Relaxed structures from a DFT study of gaseous Ru(EtCp)Me; name: (ethylcyclopentadienyl)(methyl)ruthenium

They can include metastable forms and fragments. An ion may have rearranged or come apart. Learned potentials proposed many of the starting structures.

The cation of Ru(EtCp)Me (8 C, 12 H and 1 Ru atoms, charge +1, doublet), relaxed in ωB97X-D3(BJ):
21
pbc="F F F"
Ru 1.171 0.673 -0.098
C 0.422 -0.031 1.965
C -0.51 -0.296 0.924
C -1.936 0.17 0.85
C -2.328 0.718 -0.524
C 0.15 -1.148 -0.052
C 1.506 -1.334 0.371
C 1.674 -0.588 1.602
H 0.234 0.609 2.829
H -2.102 0.929 1.63
H -2.576 -0.69 1.111
H -3.379 1.038 -0.523
H -1.719 1.598 -0.794
H -2.213 -0.036 -1.318
H -0.319 -1.59 -0.931
H 2.266 -1.942 -0.12
H 2.602 -0.507 2.17
C 1.684 0.553 -2.017
H 2.705 0.998 -2.003
H 0.968 1.263 -2.488
H 1.699 -0.387 -2.583

The anion of Ru(EtCp)Me (8 C, 12 H and 1 Ru atoms, charge -1, doublet), relaxed in ωB97X-D3(BJ):
21
pbc="F F F"
Ru -0.598 1.293 0.541
C -1.806 -0.528 0.055
C -0.375 -0.753 0.151
C 0.48 -1.32 -0.954
C 1.956 -0.942 -0.844
C 0.011 -0.583 1.54
C -1.153 -0.162 2.258
C -2.259 -0.126 1.347
H -2.419 -0.665 -0.837
H 0.08 -0.951 -1.914
H 0.38 -2.424 -0.975
H 2.535 -1.322 -1.704
H 2.053 0.153 -0.797
H 2.407 -1.358 0.073
H 0.993 -0.782 1.971
H -1.198 0.082 3.321
H -3.28 0.164 1.603
C 0.414 2.365 -0.986
H 1.446 2.674 -0.709
H -0.153 3.314 -1.161
H 0.487 1.872 -1.977
